Relaxed point defects in Li8TaNb7O24 (R3)

Each is one defect in a periodic cell, named by the atoms that it adds and removes. Nearby atoms may have rearranged, and its site needn't be the most stable one. Unless it was free, the lattice is the bulk crystal's, which may come from another functional.

Rh in place of one Ta atom (Li16Nb14O48RhTa, atomic moments summing to 1.9 μB), loosely relaxed in r2SCAN:
80
Lattice="-5.1373 -8.8981 0 -10.2746 0 0 0 -5.9321 -9.249" pbc="T T T"
O -14.377 -13.209 -8.564
O -9.286 -13.178 -8.584
O -11.842 -12.015 -8.565
O -6.785 -12.039 -8.596
O -9.606 -10.343 -8.603
O -4.445 -10.316 -8.566
O -11.863 -8.757 -8.583
O -6.716 -8.775 -8.569
O -9.374 -7.591 -8.576
O -4.253 -7.586 -8.572
O -7.021 -5.859 -8.566
O -1.905 -5.859 -8.56
Nb -5.133 -11.852 -7.69
Nb -7.701 -7.407 -7.688
Nb -2.578 -7.409 -7.687
Rh -10.289 -11.847 -7.577
Li -12.821 -13.341 -6.982
Li -7.736 -13.336 -7.007
Li -10.283 -8.929 -7.017
Li -5.141 -8.898 -7
O -13.826 -11.741 -6.26
O -8.734 -11.708 -6.33
O -11.184 -10.565 -6.303
O -6.039 -10.571 -6.264
O -8.397 -8.844 -6.27
O -3.258 -8.834 -6.265
O -11.259 -7.299 -6.266
O -6.137 -7.302 -6.259
O -8.601 -6.113 -6.256
O -5.779 -4.418 -6.322
O -0.686 -4.398 -6.274
O -3.451 -6.115 -6.237
Nb -12.861 -10.366 -5.372
Nb -7.711 -10.363 -5.378
Nb -10.285 -5.933 -5.38
Nb -5.133 -5.95 -5.368
Li -10.282 -11.867 -4.703
Li -5.135 -11.845 -4.671
Li -7.696 -7.409 -4.669
Li -2.591 -7.419 -4.669
O -9.288 -10.27 -3.96
O -11.93 -9.075 -3.969
O -6.81 -9.102 -3.961
O -6.712 -5.789 -3.969
O -9.381 -4.619 -3.955
O -4.244 -4.63 -3.954
O -7.011 -2.901 -3.962
O -1.902 -2.93 -3.978
O -14.414 -10.235 -3.946
O -9.583 -7.361 -3.943
O -4.486 -7.381 -3.939
O -11.851 -5.819 -3.938
Nb -10.265 -8.898 -3.064
Nb -2.573 -4.453 -3.062
Nb -7.709 -4.431 -3.073
Ta -5.165 -8.907 -3.021
Li -12.853 -10.385 -2.387
Li -5.156 -5.959 -2.355
Li -10.277 -5.929 -2.364
Li -7.689 -10.39 -2.349
O -13.827 -8.765 -1.662
O -8.377 -5.877 -1.671
O -0.643 -1.448 -1.654
O -8.705 -8.79 -1.629
O -11.16 -7.593 -1.626
O -6.048 -7.635 -1.637
O -3.247 -5.874 -1.609
O -11.277 -4.331 -1.635
O -6.118 -4.329 -1.644
O -8.578 -3.15 -1.634
O -3.467 -3.141 -1.641
O -5.834 -1.427 -1.643
Nb -12.84 -7.427 -0.758
Nb -5.145 -2.96 -0.76
Nb -7.762 -7.396 -0.733
Nb -10.25 -3.021 -0.716
Li -10.278 -8.862 -0.008
Li -5.158 -8.892 -0.047
Li -7.718 -4.471 -0.048
Li -2.555 -4.423 -0.042

Rh in place of one Ta atom (Li16Nb14O48RhTa, charge +2, atomic moments summing to 1.9 μB), loosely relaxed in r2SCAN:
80
Lattice="-5.1373 -8.8981 0 -10.2746 0 0 0 -5.9321 -9.249" pbc="T T T"
Li -5.147 -14.821 -9.24
O -14.372 -13.207 -8.575
O -9.377 -13.159 -8.551
O -6.822 -12.076 -8.568
O -11.84 -11.956 -8.58
O -4.464 -10.321 -8.568
O -11.812 -8.755 -8.562
O -6.714 -8.779 -8.568
O -9.387 -7.628 -8.588
O -4.244 -7.599 -8.575
O -7.052 -5.858 -8.565
O -1.922 -5.844 -8.576
O -9.597 -10.453 -8.54
Nb -5.136 -11.85 -7.685
Nb -7.703 -7.422 -7.69
Nb -2.581 -7.405 -7.69
Rh -10.237 -11.855 -7.552
Li -7.655 -13.349 -6.96
Li -10.312 -8.867 -6.961
Li -5.144 -8.896 -7.019
Li -7.727 -4.51 -6.958
O -13.791 -11.748 -6.306
O -8.712 -11.749 -6.319
O -11.16 -10.597 -6.322
O -6.039 -10.586 -6.263
O -8.409 -8.879 -6.296
O -3.242 -8.841 -6.277
O -11.287 -7.276 -6.252
O -6.138 -7.283 -6.27
O -3.47 -6.092 -6.282
O -5.799 -4.367 -6.335
O -0.649 -4.387 -6.255
O -8.608 -6.152 -6.249
Nb -12.864 -10.376 -5.376
Nb -7.697 -10.354 -5.354
Nb -10.281 -5.933 -5.36
Nb -5.133 -5.933 -5.383
Li -5.157 -11.884 -4.675
Li -7.712 -7.379 -4.68
Li -2.547 -7.411 -4.685
Li -5.154 -2.963 -4.62
O -9.279 -10.255 -3.952
O -14.428 -10.25 -3.992
O -11.924 -9.083 -3.978
O -6.801 -9.066 -3.996
O -4.455 -7.367 -3.994
O -6.705 -5.781 -3.971
O -4.233 -4.631 -3.963
O -1.902 -2.922 -3.953
O -9.582 -7.355 -3.923
O -11.844 -5.818 -3.919
O -9.384 -4.624 -3.936
O -7.03 -2.899 -3.947
Nb -10.271 -8.89 -3.056
Ta -5.133 -8.886 -3.103
Nb -2.572 -4.459 -3.05
Nb -7.712 -4.437 -3.066
Li -12.826 -10.414 -2.375
Li -7.743 -10.394 -2.362
Li -5.136 -5.903 -2.376
Li -10.273 -5.93 -2.331
O -13.849 -8.798 -1.705
O -6.009 -7.606 -1.695
O -0.691 -1.408 -1.707
O -8.7 -8.768 -1.607
O -11.162 -7.591 -1.583
O -8.385 -5.875 -1.613
O -3.243 -5.885 -1.606
O -11.263 -4.342 -1.571
O -6.132 -4.332 -1.636
O -8.612 -3.16 -1.604
O -3.46 -3.15 -1.629
O -5.828 -1.422 -1.637
Nb -12.887 -7.471 -0.778
Nb -7.655 -7.414 -0.786
Nb -5.146 -2.962 -0.764
Nb -10.302 -2.895 -0.778
Li -10.318 -8.922 -0.052
Li -7.663 -4.474 -0.081
Li -2.578 -4.376 -0.054

Rh in place of one Ta atom (Li16Nb14O48RhTa, charge +4), loosely relaxed in r2SCAN:
80
Lattice="-5.1373 -8.8981 0 -10.2746 0 0 0 -5.9321 -9.249" pbc="T T T"
Li -10.272 -5.925 -9.215
O -14.379 -13.214 -8.59
O -11.799 -12.009 -8.573
O -9.636 -10.477 -8.571
O -4.471 -10.326 -8.573
O -6.702 -8.767 -8.566
O -9.378 -7.624 -8.605
O -4.228 -7.614 -8.578
O -1.911 -5.854 -8.595
O -7.041 -5.83 -8.55
O -9.402 -13.124 -8.536
O -6.843 -12.092 -8.542
O -11.784 -8.783 -8.532
Nb -5.127 -11.856 -7.69
Nb -7.7 -7.419 -7.694
Nb -2.578 -7.401 -7.686
Rh -10.279 -11.848 -7.557
Li -7.621 -13.343 -6.951
Li -5.143 -8.899 -7.042
Li -7.744 -4.526 -6.953
Li -10.318 -8.822 -6.936
O -8.74 -11.703 -6.386
O -11.181 -10.636 -6.375
O -5.772 -4.365 -6.36
O -13.761 -11.738 -6.34
O -6.032 -10.594 -6.259
O -8.426 -8.898 -6.329
O -3.226 -8.835 -6.267
O -6.147 -7.28 -6.264
O -3.499 -6.063 -6.334
O -11.311 -7.258 -6.241
O -8.609 -6.177 -6.244
O -0.625 -4.375 -6.242
Nb -5.143 -5.967 -5.357
Nb -12.924 -10.355 -5.322
Nb -7.668 -10.343 -5.341
Nb -10.275 -5.932 -5.349
Li -12.783 -7.415 -4.672
Li -7.726 -7.352 -4.675
Li -0.05 -3.021 -4.668
Li -5.144 -2.962 -4.554
O -14.443 -10.267 -4.005
O -9.277 -10.253 -3.978
O -11.908 -9.104 -3.985
O -6.797 -9.049 -4.023
O -4.437 -7.38 -4.02
O -6.7 -5.772 -3.958
O -4.232 -4.631 -3.986
O -7.022 -2.903 -3.959
O -1.926 -2.921 -3.966
O -9.581 -7.35 -3.916
O -11.839 -5.817 -3.914
O -9.383 -4.627 -3.929
Nb -10.254 -8.888 -3.051
Ta -5.141 -8.88 -3.106
Nb -7.72 -4.425 -3.054
Nb -2.575 -4.468 -3.048
Li -5.148 -5.875 -2.353
Li -10.275 -5.933 -2.322
Li -7.662 -1.51 -2.332
Li -2.614 -1.517 -2.347
O -13.844 -8.789 -1.723
O -6.008 -7.59 -1.721
O -0.694 -1.401 -1.721
O -8.687 -8.772 -1.614
O -11.154 -7.589 -1.569
O -8.411 -5.87 -1.555
O -3.254 -5.883 -1.617
O -11.268 -4.343 -1.564
O -6.149 -4.33 -1.622
O -8.615 -3.156 -1.61
O -3.456 -3.163 -1.628
O -5.809 -1.413 -1.631
Nb -12.898 -7.459 -0.781
Nb -7.64 -7.434 -0.784
Nb -5.139 -2.966 -0.766
Nb -10.302 -2.879 -0.781
Li -7.632 -4.468 -0.076
Li -2.59 -4.375 -0.059
Li -5.188 -0.053 -0.074

Rh in place of one Ta atom (Li16Nb14O48RhTa, charge -3, atomic moments summing to 1 μB), loosely relaxed in r2SCAN:
80
Lattice="-5.1373 -8.8981 0 -10.2746 0 0 0 -5.9321 -9.249" pbc="T T T"
O -9.21 -13.293 -8.63
O -14.432 -13.237 -8.57
O -11.977 -12.083 -8.625
O -6.79 -12.015 -8.587
O -9.596 -10.263 -8.622
O -4.445 -10.316 -8.583
O -11.877 -8.772 -8.592
O -6.719 -8.796 -8.577
O -9.376 -7.564 -8.567
O -4.254 -7.588 -8.589
O -7.004 -5.909 -8.602
O -1.86 -5.895 -8.57
Nb -5.124 -11.863 -7.682
Nb -7.705 -7.412 -7.696
Nb -2.577 -7.413 -7.685
Rh -10.277 -11.868 -7.516
Li -12.784 -13.286 -7.018
Li -7.788 -13.33 -7.021
Li -10.257 -8.98 -7.02
Li -5.138 -8.903 -6.987
O -13.858 -11.757 -6.263
O -8.657 -11.693 -6.286
O -6.004 -10.556 -6.259
O -3.281 -8.817 -6.271
O -11.236 -7.309 -6.275
O -6.14 -7.326 -6.269
O -8.596 -6.084 -6.277
O -5.813 -4.457 -6.274
O -0.714 -4.407 -6.282
O -11.217 -10.494 -6.228
O -8.392 -8.821 -6.248
O -3.437 -6.121 -6.249
Nb -12.863 -10.365 -5.352
Nb -7.691 -10.364 -5.36
Nb -5.142 -5.961 -5.361
Nb -10.276 -5.931 -5.398
Li -10.287 -11.856 -4.773
Li -5.113 -11.803 -4.656
Li -7.674 -7.449 -4.653
Li -2.626 -7.429 -4.66
O -9.295 -10.282 -3.961
O -11.936 -9.05 -3.951
O -9.583 -7.348 -3.967
O -11.858 -5.821 -3.97
O -6.731 -5.795 -3.971
O -9.395 -4.617 -3.971
O -4.246 -4.6 -3.97
O -7.013 -2.917 -3.963
O -1.875 -2.925 -3.964
O -14.41 -10.219 -3.908
O -6.794 -9.1 -3.927
O -4.485 -7.359 -3.918
Nb -10.254 -8.897 -3.063
Nb -2.577 -4.455 -3.075
Nb -7.724 -4.441 -3.056
Ta -5.142 -8.892 -2.919
Li -7.643 -10.371 -2.361
Li -12.886 -10.326 -2.364
Li -5.163 -5.995 -2.36
Li -10.275 -5.936 -2.365
O -8.711 -8.813 -1.678
O -11.162 -7.608 -1.671
O -8.39 -5.855 -1.68
O -3.276 -5.841 -1.666
O -11.284 -4.339 -1.672
O -6.103 -4.337 -1.655
O -8.566 -3.127 -1.666
O -3.468 -3.119 -1.658
O -5.846 -1.444 -1.653
O -13.837 -8.736 -1.625
O -6.043 -7.623 -1.632
O -0.646 -1.435 -1.628
Nb -5.141 -2.966 -0.765
Nb -7.823 -7.408 -0.675
Nb -12.787 -7.308 -0.684
Nb -10.225 -3.077 -0.682
Li -5.139 -8.899 -0.097
Li -10.274 -8.868 -0.046
Li -12.803 -4.468 -0.014
Li -7.739 -4.477 -0.027

Rh in place of one Ta atom (Li16Nb14O48RhTa, charge -1, atomic moments summing to 1 μB), loosely relaxed in r2SCAN:
80
Lattice="-5.1373 -8.8981 0 -10.2746 0 0 0 -5.9321 -9.249" pbc="T T T"
O -14.406 -13.222 -8.564
O -9.273 -13.186 -8.63
O -11.919 -12.057 -8.595
O -6.784 -12.029 -8.596
O -9.621 -10.334 -8.614
O -4.443 -10.319 -8.569
O -11.874 -8.762 -8.587
O -6.717 -8.787 -8.57
O -9.378 -7.597 -8.572
O -4.251 -7.584 -8.576
O -7.016 -5.897 -8.587
O -1.891 -5.872 -8.566
Nb -5.134 -11.859 -7.691
Nb -7.704 -7.412 -7.692
Nb -2.574 -7.412 -7.688
Rh -10.282 -11.849 -7.554
Li -12.793 -13.307 -7.007
Li -7.771 -13.327 -7.008
Li -10.272 -8.965 -7.014
Li -5.14 -8.902 -6.989
O -8.705 -11.696 -6.314
O -11.214 -10.569 -6.294
O -6.024 -10.564 -6.261
O -8.391 -8.833 -6.252
O -3.265 -8.83 -6.263
O -11.248 -7.303 -6.272
O -6.133 -7.306 -6.262
O -8.598 -6.097 -6.268
O -5.771 -4.421 -6.32
O -0.7 -4.403 -6.275
O -13.845 -11.747 -6.246
O -3.448 -6.119 -6.238
Nb -12.871 -10.37 -5.365
Nb -7.695 -10.361 -5.368
Nb -5.136 -5.953 -5.367
Nb -10.279 -5.93 -5.391
Li -10.281 -11.86 -4.734
Li -5.125 -11.823 -4.658
Li -7.681 -7.434 -4.659
Li -2.607 -7.421 -4.66
O -9.291 -10.275 -3.964
O -11.931 -9.073 -3.973
O -9.581 -7.361 -3.952
O -6.715 -5.79 -3.975
O -9.38 -4.62 -3.959
O -4.246 -4.613 -3.968
O -7.009 -2.907 -3.965
O -1.891 -2.926 -3.972
O -14.408 -10.227 -3.923
O -6.796 -9.106 -3.94
O -4.487 -7.366 -3.934
O -11.854 -5.815 -3.949
Nb -10.262 -8.902 -3.071
Nb -2.579 -4.452 -3.068
Nb -7.708 -4.432 -3.068
Ta -5.146 -8.891 -2.965
Li -7.659 -10.38 -2.355
Li -12.874 -10.345 -2.36
Li -5.16 -5.979 -2.354
Li -10.273 -5.932 -2.372
O -11.166 -7.602 -1.658
O -8.374 -5.869 -1.676
O -11.274 -4.331 -1.656
O -6.109 -4.33 -1.652
O -8.706 -8.802 -1.647
O -13.835 -8.737 -1.635
O -6.062 -7.623 -1.634
O -3.264 -5.86 -1.638
O -8.574 -3.143 -1.642
O -3.466 -3.133 -1.647
O -5.833 -1.436 -1.649
O -0.643 -1.446 -1.636
Nb -5.14 -2.963 -0.76
Nb -12.797 -7.354 -0.716
Nb -7.804 -7.403 -0.701
Nb -10.243 -3.046 -0.705
Li -5.139 -8.899 -0.072
Li -10.284 -8.86 -0.028
Li -12.805 -4.454 -0.012
Li -7.729 -4.479 -0.027

Rh in place of one Ta atom (Li16Nb14O48RhTa, charge +1, atomic moments summing to 2.8 μB), loosely relaxed in r2SCAN:
80
Lattice="-5.1373 -8.8981 0 -10.2746 0 0 0 -5.9321 -9.249" pbc="T T T"
O -14.378 -13.207 -8.568
O -9.34 -13.169 -8.553
O -6.802 -12.061 -8.579
O -11.84 -12.006 -8.571
O -9.601 -10.411 -8.557
O -4.451 -10.318 -8.566
O -11.832 -8.768 -8.567
O -6.709 -8.774 -8.566
O -9.381 -7.624 -8.581
O -4.242 -7.591 -8.575
O -7.038 -5.861 -8.565
O -1.911 -5.854 -8.569
Nb -5.133 -11.85 -7.684
Nb -7.705 -7.415 -7.686
Nb -2.577 -7.413 -7.684
Rh -10.266 -11.856 -7.601
Li -12.843 -13.37 -6.975
Li -7.703 -13.34 -6.993
Li -10.294 -8.905 -6.977
Li -5.141 -8.896 -7.006
O -13.816 -11.749 -6.27
O -8.717 -11.718 -6.331
O -11.172 -10.596 -6.316
O -6.033 -10.573 -6.263
O -8.399 -8.852 -6.275
O -3.246 -8.842 -6.269
O -11.272 -7.288 -6.257
O -6.135 -7.285 -6.264
O -8.605 -6.127 -6.253
O -3.467 -6.106 -6.267
O -5.786 -4.383 -6.331
O -0.672 -4.392 -6.261
Nb -12.857 -10.379 -5.378
Nb -7.707 -10.367 -5.375
Nb -10.281 -5.93 -5.369
Nb -5.136 -5.935 -5.376
Li -10.281 -11.857 -4.676
Li -5.145 -11.864 -4.673
Li -7.707 -7.398 -4.678
Li -2.568 -7.417 -4.679
O -9.277 -10.259 -3.953
O -14.419 -10.245 -3.965
O -11.925 -9.085 -3.978
O -6.797 -9.08 -3.977
O -4.465 -7.367 -3.967
O -6.713 -5.787 -3.966
O -4.245 -4.626 -3.958
O -1.903 -2.922 -3.968
O -9.584 -7.355 -3.931
O -11.852 -5.817 -3.934
O -9.383 -4.623 -3.94
O -7.024 -2.903 -3.946
Nb -10.268 -8.893 -3.061
Ta -5.142 -8.894 -3.08
Nb -2.574 -4.453 -3.062
Nb -7.713 -4.438 -3.06
Li -12.842 -10.396 -2.378
Li -7.721 -10.387 -2.364
Li -5.141 -5.926 -2.368
Li -10.28 -5.936 -2.35
O -13.843 -8.774 -1.68
O -6.029 -7.614 -1.668
O -0.673 -1.421 -1.678
O -8.7 -8.775 -1.612
O -11.166 -7.599 -1.614
O -8.391 -5.873 -1.618
O -3.245 -5.875 -1.61
O -11.269 -4.33 -1.619
O -6.126 -4.332 -1.635
O -8.604 -3.159 -1.607
O -3.46 -3.145 -1.632
O -5.827 -1.427 -1.641
Nb -12.86 -7.441 -0.765
Nb -7.69 -7.408 -0.765
Nb -5.143 -2.962 -0.761
Nb -10.297 -2.947 -0.762
Li -2.569 -4.41 -0.059
Li -10.301 -8.889 -0.034
Li -5.151 -8.893 -0.022
Li -7.684 -4.467 -0.041

Rh in place of one Ta atom (Li16Nb14O48RhTa, charge +3, atomic moments summing to 0.9 μB), loosely relaxed in r2SCAN:
80
Lattice="-5.1373 -8.8981 0 -10.2746 0 0 0 -5.9321 -9.249" pbc="T T T"
Li -0.016 -5.922 -9.222
O -14.372 -13.204 -8.59
O -9.385 -13.152 -8.555
O -6.833 -12.081 -8.561
O -11.795 -11.987 -8.557
O -9.601 -10.457 -8.56
O -4.466 -10.32 -8.574
O -11.807 -8.761 -8.56
O -6.712 -8.767 -8.576
O -9.383 -7.617 -8.599
O -4.239 -7.602 -8.579
O -7.049 -5.83 -8.557
O -1.924 -5.842 -8.59
Nb -5.133 -11.85 -7.693
Nb -7.7 -7.414 -7.695
Nb -2.582 -7.401 -7.696
Rh -10.258 -11.851 -7.538
Li -7.629 -13.346 -6.955
Li -5.14 -8.892 -7.034
Li -10.323 -8.847 -6.952
Li -7.739 -4.515 -6.938
O -8.737 -11.728 -6.36
O -13.779 -11.732 -6.328
O -11.157 -10.6 -6.336
O -6.043 -10.588 -6.266
O -8.418 -8.889 -6.321
O -3.235 -8.833 -6.274
O -11.295 -7.265 -6.254
O -6.139 -7.283 -6.274
O -3.476 -6.076 -6.301
O -5.793 -4.36 -6.335
O -0.635 -4.378 -6.257
O -8.607 -6.165 -6.249
Nb -12.887 -10.362 -5.356
Nb -10.28 -5.931 -5.359
Nb -5.131 -5.945 -5.381
Nb -7.677 -10.329 -5.338
Li -12.805 -7.407 -4.689
Li -7.718 -7.351 -4.68
Li -0.032 -2.999 -4.675
Li -5.166 -2.962 -4.576
O -14.439 -10.251 -4.005
O -9.285 -10.253 -3.974
O -11.92 -9.082 -3.978
O -6.803 -9.049 -4.013
O -4.445 -7.369 -4.006
O -6.698 -5.771 -3.976
O -4.226 -4.626 -3.977
O -7.035 -2.892 -3.95
O -1.912 -2.914 -3.965
O -9.582 -7.351 -3.924
O -11.84 -5.813 -3.918
O -9.383 -4.621 -3.94
Nb -10.265 -8.885 -3.055
Ta -5.133 -8.876 -3.107
Nb -2.571 -4.458 -3.053
Nb -7.715 -4.432 -3.068
Li -5.139 -5.887 -2.378
Li -7.675 -1.522 -2.368
Li -7.747 -10.4 -2.345
Li -10.268 -5.925 -2.33
O -13.842 -8.8 -1.723
O -5.998 -7.598 -1.712
O -0.693 -1.396 -1.721
O -8.693 -8.764 -1.618
O -11.153 -7.578 -1.563
O -8.384 -5.872 -1.61
O -3.245 -5.881 -1.613
O -11.258 -4.34 -1.563
O -6.131 -4.325 -1.643
O -8.614 -3.157 -1.608
O -3.456 -3.154 -1.631
O -5.821 -1.412 -1.638
Nb -12.903 -7.471 -0.791
Nb -7.642 -7.414 -0.8
Nb -5.145 -2.959 -0.77
Nb -10.299 -2.875 -0.783
Li -10.32 -8.935 -0.058
Li -7.658 -4.469 -0.087
Li -2.585 -4.364 -0.071

V in place of one Nb atom (Li16Nb13O48Ta2V), loosely relaxed in r2SCAN:
80
Lattice="-5.1373 -8.8981 0 -10.2746 0 0 0 -5.9321 -9.249" pbc="T T T"
O -14.41 -13.223 -8.569
O -9.273 -13.213 -8.564
O -11.928 -12.096 -8.568
O -6.804 -12.037 -8.583
O -9.616 -10.336 -8.567
O -4.476 -10.307 -8.563
O -11.819 -8.755 -8.571
O -4.236 -7.598 -8.573
O -1.873 -5.872 -8.567
O -6.779 -8.669 -8.531
O -9.243 -7.597 -8.541
O -7.083 -6.001 -8.544
V -7.704 -7.416 -7.762
Nb -5.145 -11.865 -7.677
Nb -2.56 -7.4 -7.679
Ta -10.267 -11.872 -7.639
Li -7.708 -13.346 -6.98
Li -10.227 -8.887 -6.998
Li -5.177 -8.868 -6.996
Li -7.706 -4.5 -6.993
O -13.825 -11.754 -6.258
O -8.706 -11.719 -6.28
O -11.177 -10.576 -6.275
O -6.025 -10.566 -6.265
O -8.331 -8.82 -6.311
O -3.259 -8.85 -6.271
O -11.258 -7.304 -6.264
O -6.171 -7.258 -6.318
O -8.606 -6.168 -6.317
O -3.462 -6.124 -6.256
O -5.804 -4.394 -6.277
O -0.673 -4.403 -6.27
Nb -12.863 -10.377 -5.374
Nb -7.705 -10.323 -5.392
Nb -5.165 -5.979 -5.393
Nb -10.226 -5.949 -5.406
Li -7.688 -7.428 -4.761
Li -10.268 -11.868 -4.671
Li -5.136 -11.858 -4.68
Li -2.576 -7.41 -4.678
O -9.277 -10.252 -3.962
O -11.938 -9.076 -3.956
O -6.791 -9.09 -3.951
O -4.481 -7.373 -3.957
O -6.713 -5.807 -3.951
O -9.367 -4.634 -3.968
O -4.245 -4.626 -3.958
O -1.877 -2.916 -3.958
O -14.413 -10.241 -3.938
O -9.585 -7.36 -3.946
O -11.848 -5.823 -3.95
O -7.016 -2.909 -3.94
Nb -10.274 -8.897 -3.063
Nb -2.565 -4.452 -3.114
Nb -7.702 -4.445 -3.064
Ta -5.137 -8.898 -3.024
Li -12.847 -10.38 -2.354
Li -7.688 -10.388 -2.385
Li -10.284 -5.946 -2.393
Li -5.145 -5.93 -2.383
O -13.846 -8.76 -1.644
O -8.689 -8.789 -1.635
O -11.172 -7.62 -1.61
O -6.038 -7.612 -1.645
O -8.396 -5.883 -1.645
O -3.252 -5.876 -1.636
O -11.259 -4.331 -1.644
O -6.137 -4.32 -1.607
O -8.592 -3.155 -1.621
O -3.46 -3.143 -1.641
O -5.817 -1.428 -1.63
O -0.646 -1.425 -1.625
Nb -7.728 -7.411 -0.751
Nb -5.111 -2.961 -0.754
Nb -12.852 -7.384 -0.742
Nb -10.276 -3.006 -0.744
Li -15.388 -8.89 -0.032
Li -10.29 -8.915 -0.032
Li -2.561 -4.454 -0.04
Li -7.723 -4.423 -0.03

V in place of one Nb atom (Li16Nb13O48Ta2V, charge +2), loosely relaxed in r2SCAN:
80
Lattice="-5.1373 -8.8981 0 -10.2746 0 0 0 -5.9321 -9.249" pbc="T T T"
Li -12.843 -10.371 -9.216
O -14.445 -13.186 -8.623
O -9.281 -13.203 -8.571
O -11.942 -12.147 -8.587
O -6.822 -12.024 -8.579
O -9.637 -10.287 -8.571
O -11.69 -8.675 -8.571
O -4.197 -7.619 -8.558
O -8.822 -7.059 -8.581
O -7.559 -6.241 -8.631
O -1.869 -5.836 -8.561
O -4.448 -10.305 -8.542
O -6.726 -8.798 -8.441
Ta -10.285 -11.861 -7.674
Nb -5.161 -11.87 -7.682
Nb -2.523 -7.371 -7.673
V -7.516 -7.731 -7.388
Li -7.687 -13.333 -7.024
Li -5.014 -8.933 -7.015
Li -10.373 -8.979 -6.873
Li -7.77 -4.508 -6.95
O -6.125 -7.291 -6.373
O -13.85 -11.756 -6.262
O -8.723 -11.707 -6.288
O -11.196 -10.634 -6.271
O -6.054 -10.538 -6.265
O -8.426 -8.831 -6.342
O -3.192 -8.841 -6.277
O -11.236 -7.294 -6.261
O -3.467 -6.1 -6.264
O -5.828 -4.429 -6.336
O -0.656 -4.388 -6.263
O -8.537 -6.172 -6.14
Nb -12.889 -10.397 -5.358
Nb -10.203 -5.938 -5.387
Nb -5.114 -5.887 -5.356
Nb -7.67 -10.45 -5.306
Li -15.376 -11.894 -4.7
Li -10.326 -11.794 -4.679
Li -2.568 -7.452 -4.696
Li -7.761 -7.37 -4.533
O -14.457 -10.25 -3.98
O -9.292 -10.246 -3.962
O -6.84 -9.066 -3.976
O -4.509 -7.367 -4.006
O -11.896 -5.821 -3.959
O -4.267 -4.579 -4.015
O -1.874 -2.913 -3.974
O -11.957 -9.097 -3.94
O -9.648 -7.343 -3.876
O -6.696 -5.78 -3.949
O -9.383 -4.623 -3.926
O -7.029 -2.892 -3.927
Ta -5.158 -8.897 -3.071
Nb -2.594 -4.484 -3.116
Nb -7.709 -4.428 -3.052
Nb -10.306 -8.919 -3.041
Li -10.26 -6.01 -2.393
Li -5.217 -5.952 -2.356
Li -12.845 -10.371 -2.309
Li -7.706 -10.349 -2.312
O -13.867 -8.706 -1.751
O -6.058 -7.627 -1.667
O -3.295 -5.846 -1.688
O -11.261 -4.383 -1.692
O -8.706 -8.779 -1.61
O -8.396 -5.859 -1.638
O -6.123 -4.321 -1.605
O -8.571 -3.132 -1.578
O -3.419 -3.149 -1.635
O -5.802 -1.444 -1.582
O -0.624 -1.431 -1.635
O -11.203 -7.673 -1.542
Nb -12.918 -7.362 -0.792
Nb -7.73 -7.39 -0.753
Nb -10.309 -3.067 -0.827
Nb -5.073 -2.99 -0.753
Li -10.117 -8.933 -0.149
Li -5.171 -8.819 -0.096
Li -7.732 -4.448 -0.06

V in place of one Nb atom (Li16Nb13O48Ta2V, charge +4), loosely relaxed in r2SCAN:
80
Lattice="-5.1373 -8.8981 0 -10.2746 0 0 0 -5.9321 -9.249" pbc="T T T"
Li -12.844 -10.391 -8.959
O -9.274 -13.211 -8.592
O -14.439 -13.145 -8.639
O -11.943 -12.138 -8.588
O -6.841 -12.008 -8.611
O -9.643 -10.288 -8.598
O -4.475 -10.289 -8.571
O -11.726 -8.73 -8.621
O -4.185 -7.629 -8.605
O -1.865 -5.84 -8.589
O -6.758 -8.831 -8.548
O -7.547 -6.233 -8.385
Ta -10.263 -11.868 -7.685
Nb -5.194 -11.858 -7.704
Nb -2.516 -7.385 -7.73
O -8.809 -6.552 -7.708
V -7.318 -7.83 -7.34
Li -7.735 -13.337 -7.065
Li -12.829 -13.19 -6.961
Li -4.878 -9.027 -7.011
Li -10.33 -9.003 -6.88
O -5.985 -7.442 -6.368
O -11.132 -7.284 -6.366
O -8.618 -5.991 -6.374
O -5.807 -4.48 -6.375
O -13.89 -11.698 -6.282
O -8.722 -11.703 -6.303
O -11.191 -10.668 -6.291
O -6.059 -10.506 -6.293
O -8.377 -8.805 -6.336
O -3.117 -8.826 -6.293
O -3.445 -6.138 -6.269
O -0.727 -4.374 -6.285
Nb -12.863 -10.396 -5.353
Nb -7.667 -10.45 -5.319
Nb -10.499 -5.894 -5.271
Nb -5.069 -5.878 -5.344
Li -15.34 -11.857 -4.734
Li -10.312 -11.78 -4.719
Li -2.677 -7.519 -4.685
Li -7.756 -7.454 -4.163
O -9.34 -4.662 -4.067
O -14.425 -10.263 -3.968
O -9.299 -10.232 -3.998
O -4.518 -7.382 -3.977
O -11.992 -5.855 -4.019
O -6.721 -5.813 -4.015
O -4.277 -4.574 -4.041
O -1.851 -2.956 -4.022
O -7.005 -2.908 -3.958
O -11.98 -9.088 -3.943
O -6.817 -9.14 -3.924
O -9.681 -7.334 -3.916
Nb -10.321 -8.925 -3.064
Nb -7.697 -4.442 -3.104
Nb -2.645 -4.401 -3.083
Ta -5.126 -8.929 -3.042
Li -5.235 -5.994 -2.367
Li -7.672 -10.286 -2.296
Li -10.234 -6.094 -2.304
Li -7.718 -1.491 -2.285
O -11.253 -4.477 -1.799
O -8.719 -8.749 -1.658
O -6.066 -7.642 -1.68
O -8.382 -5.866 -1.693
O -3.326 -5.861 -1.739
O -6.106 -4.323 -1.674
O -3.408 -3.127 -1.702
O -13.888 -8.766 -1.633
O -8.602 -3.162 -1.607
O -0.616 -1.462 -1.607
O -5.814 -1.444 -1.587
O -11.225 -7.686 -1.548
Nb -10.362 -3.154 -0.887
Nb -7.732 -7.386 -0.762
Nb -12.934 -7.318 -0.812
Nb -5.08 -3.003 -0.795
Li -10.097 -8.917 -0.178
Li -5.219 -8.742 -0.173
Li -7.775 -4.47 -0.125
